Relaxed surfaces of ZrN (P63/mmc)

Miller indices refer to the conventional cell with roughly a = 3.2 Å, c = 10.9 Å. A slab's termination, or an adsorbate's site, needn't be the most stable one. Unless it was free, the lattice is the bulk crystal's, which may come from another functional.

A (10-10) slab (12 N and 12 Zr atoms), relaxed in RPBE:
24
Lattice="3.237 0 0 0 10.8685 0 0 0 24.3445" pbc="T T F"
Zr 1.619 8.151 7.757
N 0 6.723 8.435
N 0 9.58 8.435
Zr 1.619 5.525 9.456
Zr 1.619 10.777 9.456
N 0 1.271 10.254
N 0 4.163 10.254
Zr 0 8.151 10.384
Zr 1.619 2.717 11.091
N 1.619 6.741 11.259
N 1.619 9.562 11.259
Zr 0 0 12.172
Zr 0 5.434 12.172
N 1.619 1.307 13.085
N 1.619 4.127 13.085
Zr 1.619 8.151 13.253
Zr 0 2.717 13.96
N 0 6.705 14.091
N 0 9.598 14.091
Zr 1.619 0.091 14.888
Zr 1.619 5.343 14.888
N 0 1.289 15.909
N 0 4.145 15.909
Zr 1.619 2.717 16.587

A (10-10) slab with C added as an adsorbate (1 C, 24 N and 24 Zr atoms), relaxed in RPBE with the first 32 atoms held:
49
Lattice="6.474 0 0 0 10.8685 0 0 0 24.3445" pbc="T T F"
Zr 1.619 8.151 6.507
Zr 4.856 8.151 6.507
N 0 6.723 7.185
N 3.237 6.723 7.185
N 0 9.58 7.185
N 3.237 9.58 7.185
Zr 1.619 5.525 8.206
Zr 4.856 5.525 8.206
Zr 1.619 10.777 8.206
Zr 4.856 10.777 8.206
N 0 1.271 9.004
N 3.237 1.271 9.004
N 0 4.163 9.004
N 3.237 4.163 9.004
Zr 0 8.151 9.134
Zr 3.237 8.151 9.134
Zr 1.619 2.717 9.841
Zr 4.856 2.717 9.841
N 1.619 6.741 10.009
N 4.856 6.741 10.009
N 1.619 9.562 10.009
N 4.856 9.562 10.009
Zr 0 0 10.922
Zr 3.237 0 10.922
Zr 0 5.434 10.922
Zr 3.237 5.434 10.922
N 1.619 1.307 11.835
N 4.856 1.307 11.835
N 1.619 4.127 11.835
N 4.856 4.127 11.835
Zr 1.619 8.151 12.003
Zr 4.856 8.151 12.003
Zr 3.237 2.717 12.644
Zr 0 2.717 12.727
N 0 6.706 12.833
N 3.237 6.701 12.846
N 0 9.597 12.833
N 3.237 9.602 12.846
Zr 1.608 0.111 13.639
Zr 4.867 0.111 13.639
Zr 1.608 5.324 13.639
Zr 4.866 5.323 13.639
N 3.237 1.319 14.5
N 3.237 4.115 14.5
N 0 1.238 14.656
N 0 4.196 14.656
Zr 1.785 2.717 15.516
Zr 4.689 2.717 15.518
C 3.236 2.718 16.961

A (10-10) slab with C added as an adsorbate (1 C, 24 N and 24 Zr atoms), relaxed in RPBE with the first 32 atoms held:
49
Lattice="6.474 0 0 0 10.8685 0 0 0 24.3445" pbc="T T F"
Zr 1.619 8.151 6.507
Zr 4.856 8.151 6.507
N 0 6.723 7.185
N 3.237 6.723 7.185
N 0 9.58 7.185
N 3.237 9.58 7.185
Zr 1.619 5.525 8.206
Zr 4.856 5.525 8.206
Zr 1.619 10.777 8.206
Zr 4.856 10.777 8.206
N 0 1.271 9.004
N 3.237 1.271 9.004
N 0 4.163 9.004
N 3.237 4.163 9.004
Zr 0 8.151 9.134
Zr 3.237 8.151 9.134
Zr 1.619 2.717 9.841
Zr 4.856 2.717 9.841
N 1.619 6.741 10.009
N 4.856 6.741 10.009
N 1.619 9.562 10.009
N 4.856 9.562 10.009
Zr 0 0 10.922
Zr 3.237 0 10.922
Zr 0 5.434 10.922
Zr 3.237 5.434 10.922
N 1.619 1.307 11.835
N 4.856 1.307 11.835
N 1.619 4.127 11.835
N 4.856 4.127 11.835
Zr 1.619 8.151 12.003
Zr 4.856 8.151 12.003
Zr 0 2.717 12.71
Zr 3.237 2.723 12.699
N 3.237 9.635 12.66
N 0 6.71 12.848
N 3.237 6.663 12.766
N 0 9.655 12.782
Zr 1.615 5.352 13.639
Zr 4.859 5.352 13.639
Zr 1.642 0.05 13.742
Zr 4.832 0.05 13.742
C 3.237 9.275 14.018
N 3.237 1.387 14.641
N 0 1.294 14.702
N 0 4.168 14.67
N 3.237 4.183 14.656
Zr 1.623 2.746 15.337
Zr 4.851 2.746 15.337

A (10-10) slab with C added as an adsorbate (1 C, 24 N and 24 Zr atoms), relaxed in RPBE with the first 32 atoms held:
49
Lattice="6.474 0 0 0 10.8685 0 0 0 24.3445" pbc="T T F"
Zr 1.619 8.151 6.507
Zr 4.856 8.151 6.507
N 0 6.723 7.185
N 3.237 6.723 7.185
N 0 9.58 7.185
N 3.237 9.58 7.185
Zr 1.619 5.525 8.206
Zr 4.856 5.525 8.206
Zr 1.619 10.777 8.206
Zr 4.856 10.777 8.206
N 0 1.271 9.004
N 3.237 1.271 9.004
N 0 4.163 9.004
N 3.237 4.163 9.004
Zr 0 8.151 9.134
Zr 3.237 8.151 9.134
Zr 1.619 2.717 9.841
Zr 4.856 2.717 9.841
N 1.619 6.741 10.009
N 4.856 6.741 10.009
N 1.619 9.562 10.009
N 4.856 9.562 10.009
Zr 0 0 10.922
Zr 3.237 0 10.922
Zr 0 5.434 10.922
Zr 3.237 5.434 10.922
N 1.619 1.307 11.835
N 4.856 1.307 11.835
N 1.619 4.127 11.835
N 4.856 4.127 11.835
Zr 1.619 8.151 12.003
Zr 4.856 8.151 12.003
Zr 3.237 2.747 12.649
Zr 0.001 2.726 12.685
N 0 6.695 12.835
N 3.237 6.694 12.829
N 3.237 9.59 12.82
N 0 9.591 12.856
Zr 1.63 0.031 13.741
Zr 4.844 0.031 13.741
Zr 1.611 5.315 13.676
Zr 4.863 5.314 13.676
N 3.238 1.472 14.315
N 0.001 1.323 14.584
N 0.001 4.191 14.733
N 3.238 4.192 14.704
Zr 1.642 2.672 15.321
Zr 4.837 2.671 15.321
C 3.24 0.786 15.557
